Relaxed point defects in PaNC (C2/m)

Each is one defect in a periodic cell, named by the atoms that it adds and removes. Nearby atoms may have rearranged, and its site needn't be the most stable one. Unless it was free, the lattice is the bulk crystal's, which may come from another functional.

Cu in place of one Pa atom (C18CuN18Pa17), relaxed in r2SCAN:
54
Lattice="-5.8669 3.8057 -6.5788 4.028 -5.7085 -6.5916 -4.028 -5.7085 6.5916" pbc="T T T"
N -3.322 -3.79 -10.697
N -3.337 0.01 -10.696
N -1.101 -3.852 -9.064
Pa -3.348 -3.786 -8.411
Pa -3.377 -0.009 -8.407
C -2.094 -5.647 -7.01
C -5.371 -3.812 -7.009
C 1.228 -3.778 -7.039
C -2.062 -1.889 -7.038
C -5.372 -0.006 -7.018
C -3.085 -5.687 -6.199
C 3.459 -5.725 -6.222
C 0.225 -3.8 -6.198
C -3.067 -1.912 -6.194
Pa -5.134 -5.737 -4.816
Pa 1.484 -5.688 -4.776
Pa -1.793 -3.82 -4.767
Pa -5.11 -1.9 -4.807
Pa -1.797 0.019 -4.779
Pa -5.138 1.921 -4.819
Cu -0.944 -7.614 -4.376
N -4.32 -7.61 -4.1
N -0.64 -5.52 -4.067
N -4.059 -3.801 -4.127
N -7.331 -1.927 -4.091
N -0.74 -1.9 -4.111
N -4.049 -0.01 -4.133
N -1.799 -7.613 -2.454
N -5.14 -5.669 -2.471
N 1.493 -5.719 -2.471
N -8.359 0.005 -2.454
N -1.882 -0.044 -2.461
N -1.891 -3.755 -2.45
N -5.135 -1.898 -2.447
Pa -4.06 -7.612 -1.911
Pa -4.073 0.021 -1.851
Pa -0.767 -9.502 -1.843
Pa -0.768 -5.717 -1.829
Pa -4.086 -3.825 -1.847
Pa -7.385 -1.909 -1.757
Pa -0.77 -1.899 -1.791
C -2.8 -5.732 -0.44
C -6.142 -3.877 -0.434
C -9.41 -1.886 -0.426
C -2.951 -1.906 -0.321
C -0.521 -7.589 0.408
C -3.798 -5.711 0.401
C -7.132 -3.826 0.385
C -0.528 -3.813 0.411
C -3.908 -1.912 0.536
Pa -2.541 -7.606 1.804
Pa -2.513 -3.835 1.838
N -4.644 -3.998 2.526
N -2.572 -7.606 4.108

Cu in place of one C atom (C17CuN18Pa18), relaxed in r2SCAN:
54
Lattice="-5.8669 3.8057 -6.5788 4.028 -5.7085 -6.5916 -4.028 -5.7085 6.5916" pbc="T T T"
N -3.319 -3.813 -10.709
N -3.295 -0.001 -10.695
N -1.105 -3.808 -9.054
N -4.355 -1.904 -9.045
Pa -3.307 -3.831 -8.353
Pa -3.314 0.02 -8.363
C -2.013 -5.847 -6.966
C -5.36 -3.798 -6.996
C 1.283 -3.801 -7.002
C -2.07 -1.903 -6.984
C -5.326 -0.019 -6.982
C 0.263 -3.816 -6.154
C -3.052 -5.678 -6.132
C 3.577 -5.683 -6.131
C -3.083 -1.893 -6.137
Pa -5.096 -5.689 -4.785
Pa 1.527 -5.718 -4.813
Pa -1.764 -3.817 -4.803
Pa -5.075 -1.906 -4.759
Pa -1.759 0.01 -4.802
Pa -5.09 1.895 -4.782
Pa -1.959 -7.608 -4.612
N -0.69 -5.789 -4.106
N -3.988 -3.819 -4.106
N -7.334 -1.894 -4.106
N -0.763 -1.904 -4.1
N -3.986 0.02 -4.106
N -4.088 -7.613 -4.041
N -5.12 -5.703 -2.454
N -1.754 -3.843 -2.49
N -5.074 -1.903 -2.485
N -1.757 0.032 -2.484
N -1.873 -7.61 -2.417
Pa -0.718 -9.51 -1.773
Pa -0.714 -5.718 -1.776
Pa -3.957 -3.873 -1.841
Pa -7.368 -1.903 -1.808
Pa -3.965 0.064 -1.845
Pa -4.082 -7.607 -1.71
Pa -0.817 -1.904 -1.739
C -2.74 -5.721 -0.412
C -6.047 -3.665 -0.374
C -9.354 -1.898 -0.396
C -2.875 -1.916 -0.413
Cu -4.832 -1.901 -0.253
C -0.491 -7.608 0.446
C -3.769 -5.698 0.434
C -7.081 -3.833 0.458
C -0.451 -3.831 0.457
Pa -2.535 -7.61 1.814
Pa -2.519 -3.791 1.756
N -4.728 -3.726 2.485
N -2.578 -7.619 4.123
N -2.535 -3.796 4.111

Cu in place of one N atom (C18CuN17Pa18), relaxed in r2SCAN:
54
Lattice="-5.8669 3.8057 -6.5788 4.028 -5.7085 -6.5916 -4.028 -5.7085 6.5916" pbc="T T T"
N -3.336 -3.792 -10.671
N -3.292 0.013 -10.687
N -1.146 -3.74 -9.042
Pa -3.352 0.033 -8.354
Pa -3.324 -3.784 -8.346
C -2.071 -5.661 -7.056
C -5.363 -3.763 -7.021
C 1.314 -3.794 -7.012
C -5.411 0.007 -6.996
C -2.143 -1.852 -6.945
C -3.103 -5.606 -6.19
C 0.268 -3.76 -6.191
C 3.61 -5.689 -6.079
C -3.153 -1.86 -6.074
Pa -1.769 -7.498 -5.169
Pa 1.531 -5.684 -4.789
Pa -1.812 -3.768 -4.817
Pa -5.099 -1.877 -4.761
Pa -1.78 0.018 -4.792
Pa -5.098 1.923 -4.776
Pa -5.047 -5.687 -4.728
N -0.812 -5.814 -4.059
N -4.015 -3.809 -4.061
N -7.321 -1.875 -4.094
N -0.738 -1.892 -4.132
N -4.011 0.067 -4.059
N -3.837 -7.587 -3.98
Cu -2.617 -8.951 -3.12
N 1.433 -5.657 -2.477
N -1.766 -3.809 -2.492
N -5.083 -1.879 -2.468
N -1.736 0.009 -2.453
N -5.153 -5.677 -2.436
Pa -0.729 -5.62 -1.786
Pa -4.022 -3.769 -1.752
Pa -7.326 -1.904 -1.806
Pa -0.722 -1.897 -1.814
Pa -4.046 0.027 -1.757
Pa -0.591 -9.656 -1.585
Pa -4.264 -7.515 -1.612
C -2.676 -1.893 -0.465
C -2.762 -5.709 -0.444
C -6.094 -3.768 -0.437
C -9.294 -1.973 -0.345
C -0.486 -7.605 0.432
C -3.779 -5.655 0.442
C -7.117 -3.844 0.404
C -3.71 -1.849 0.362
C -0.529 -3.799 0.464
Pa -2.512 -7.591 1.773
Pa -2.562 -3.765 1.821
N -4.865 -3.6 2.586
N -2.538 -7.596 4.086
N -2.552 -3.829 4.133
